Relaxed crystal structures

Fe3MoO6 (R-3), relaxed in r2SCAN+U:
{"group": "R-3", "cell": {"a": 5.094, "c": 28.311}, "sites": [["Fe", "6c", 0, 0, 0.0761], ["Fe", "6c", 0, 0, 0.1777], ["Fe", "6c", 0, 0, 0.4303], ["Mo", "6c", 0, 0, 0.3262], ["O", "18f", 0.3246, 0.3558, 0.0449], ["O", "18f", -0.0006, 0.3059, 0.1263]]}

Fe3MoO6 (P-1), relaxed in r2SCAN+U:
{"group": "P-1", "cell": {"a": 5.141, "b": 8.937, "c": 5.505, "alpha": 74.32, "beta": 62.01, "gamma": 89.95}, "sites": [["Mo", "2i", 0.7235, 0.0829, 0.0488], ["Fe", "2i", 0.2195, 0.5643, 0.0649], ["Fe", "2i", 0.0327, 0.1808, 0.4274], ["Fe", "2i", 0.5354, 0.6743, 0.4357], ["O", "2i", 0.9776, 0.0257, 0.2555], ["O", "2i", 0.4729, 0.5299, 0.2475], ["O", "2i", 0.4627, 0.2324, 0.2569], ["O", "2i", 0.9735, 0.7124, 0.2501], ["O", "2i", 0.9275, 0.3756, 0.2484], ["O", "2i", 0.4301, 0.8691, 0.2572]]}

Fe5Mo3O12 (R-3), relaxed in r2SCAN+U:
{"group": "R-3", "cell": {"a": 10.275, "c": 14.27}, "sites": [["Fe", "6c", 0, 0, 0.3568], ["Fe", "6c", 0, 0, 0.152], ["Fe", "18f", 0.5035, 0.0013, 0.1435], ["Mo", "18f", 0.5013, 0.0009, 0.3486], ["O", "18f", 0.9889, 0.8236, 0.417], ["O", "18f", 0.4875, 0.8161, 0.4161], ["O", "18f", 0.9885, 0.3176, 0.4215], ["O", "18f", 0.4884, 0.3166, 0.4217]]}

Fe4Mo2O9 (P-1), relaxed in r2SCAN+U:
{"group": "P-1", "cell": {"a": 5.111, "b": 13.629, "c": 5.59, "alpha": 79.91, "beta": 62.68, "gamma": 100.96}, "sites": [["Mo", "2i", 0.9145, 0.8816, 0.051], ["Mo", "2i", 0.5872, 0.2201, 0.0404], ["Fe", "2i", 0.2393, 0.5477, 0.0731], ["Fe", "2i", 0.2553, 0.9501, 0.4374], ["Fe", "2i", 0.932, 0.2902, 0.4226], ["Fe", "2i", 0.5799, 0.6128, 0.454], ["O", "2i", 0.1437, 0.8485, 0.2679], ["O", "2i", 0.8196, 0.1883, 0.255], ["O", "2i", 0.4764, 0.5198, 0.2526], ["O", "2i", 0.7029, 0.9826, 0.2577], ["O", "2i", 0.3803, 0.3203, 0.2483], ["O", "2i", 0.0362, 0.6429, 0.2597], ["O", "2i", 0.5447, 0.742, 0.27], ["O", "2i", 0.2198, 0.0796, 0.2571], ["O", "2i", 0.8934, 0.4199, 0.2435]]}

Fe4Mo2O9 (P-1), relaxed in r2SCANh:
{"group": "P-1", "cell": {"a": 4.97, "b": 13.495, "c": 5.498, "alpha": 81.7, "beta": 64.34, "gamma": 102.08}, "sites": [["Mo", "2i", 0.8848, 0.8737, 0.0506], ["Mo", "2i", 0.5727, 0.2152, 0.0037], ["Fe", "2i", 0.2405, 0.5486, 0.0658], ["Fe", "2i", 0.2664, 0.9556, 0.4458], ["Fe", "2i", 0.9467, 0.2915, 0.4057], ["Fe", "2i", 0.5802, 0.6035, 0.4647], ["O", "2i", 0.1238, 0.8465, 0.2816], ["O", "2i", 0.8099, 0.183, 0.2353], ["O", "2i", 0.48, 0.5178, 0.2406], ["O", "2i", 0.7246, 0.982, 0.2236], ["O", "2i", 0.3823, 0.3153, 0.2126], ["O", "2i", 0.0478, 0.6459, 0.2651], ["O", "2i", 0.5588, 0.7445, 0.2934], ["O", "2i", 0.2226, 0.08, 0.2599], ["O", "2i", 0.8907, 0.4186, 0.2412]]}

Fe4Mo2O9 (P-1), relaxed in r2SCAN+U:
{"group": "P-1", "cell": {"a": 8.978, "b": 8.978, "c": 5.521, "alpha": 122.81, "beta": 105.73, "gamma": 60.07}, "sites": [["Mo", "2i", 0.6733, 0.5104, 0.047], ["Mo", "2i", 0.3278, 0.1824, 0.0504], ["Fe", "2i", -0.0009, 0.8612, 0.064], ["Fe", "2i", 0.3343, 0.9743, 0.429], ["Fe", "2i", -0.0036, 0.6463, 0.4349], ["Fe", "2i", 0.6694, 0.31, 0.4265], ["O", "2i", 0.8961, 0.1472, 0.2442], ["O", "2i", 0.5648, 0.8197, 0.2545], ["O", "2i", 0.2266, 0.4899, 0.2598], ["O", "2i", 0.2256, 0.7941, 0.2508], ["O", "2i", 0.9086, 0.4467, 0.2536], ["O", "2i", 0.5691, 0.1224, 0.2573], ["O", "2i", 0.8776, 0.8152, 0.249], ["O", "2i", 0.5339, 0.4816, 0.2548], ["O", "2i", 0.198, 0.1445, 0.2566]]}

Fe4Mo2O9 (P-1), relaxed in r2SCAN+U:
{"group": "P-1", "cell": {"a": 5.102, "b": 13.619, "c": 7.617, "alpha": 39.78, "beta": 89.73, "gamma": 100.63}, "sites": [["Mo", "2i", 0.9366, 0.8709, 0.0435], ["Mo", "2i", 0.6007, 0.2032, 0.0406], ["Fe", "2i", 0.2615, 0.5245, 0.0651], ["Fe", "2i", 0.3973, 0.7988, 0.4549], ["Fe", "2i", 0.0757, 0.1458, 0.4248], ["Fe", "2i", 0.7357, 0.4745, 0.4211], ["O", "2i", 0.2339, 0.7603, 0.272], ["O", "2i", 0.9011, 0.0972, 0.2624], ["O", "2i", 0.5633, 0.4386, 0.2416], ["O", "2i", 0.7838, 0.8915, 0.267], ["O", "2i", 0.464, 0.2377, 0.2442], ["O", "2i", 0.1227, 0.5636, 0.2459], ["O", "2i", 0.6345, 0.657, 0.265], ["O", "2i", 0.2999, 0.9893, 0.2647], ["O", "2i", 0.9737, 0.3366, 0.2431]]}
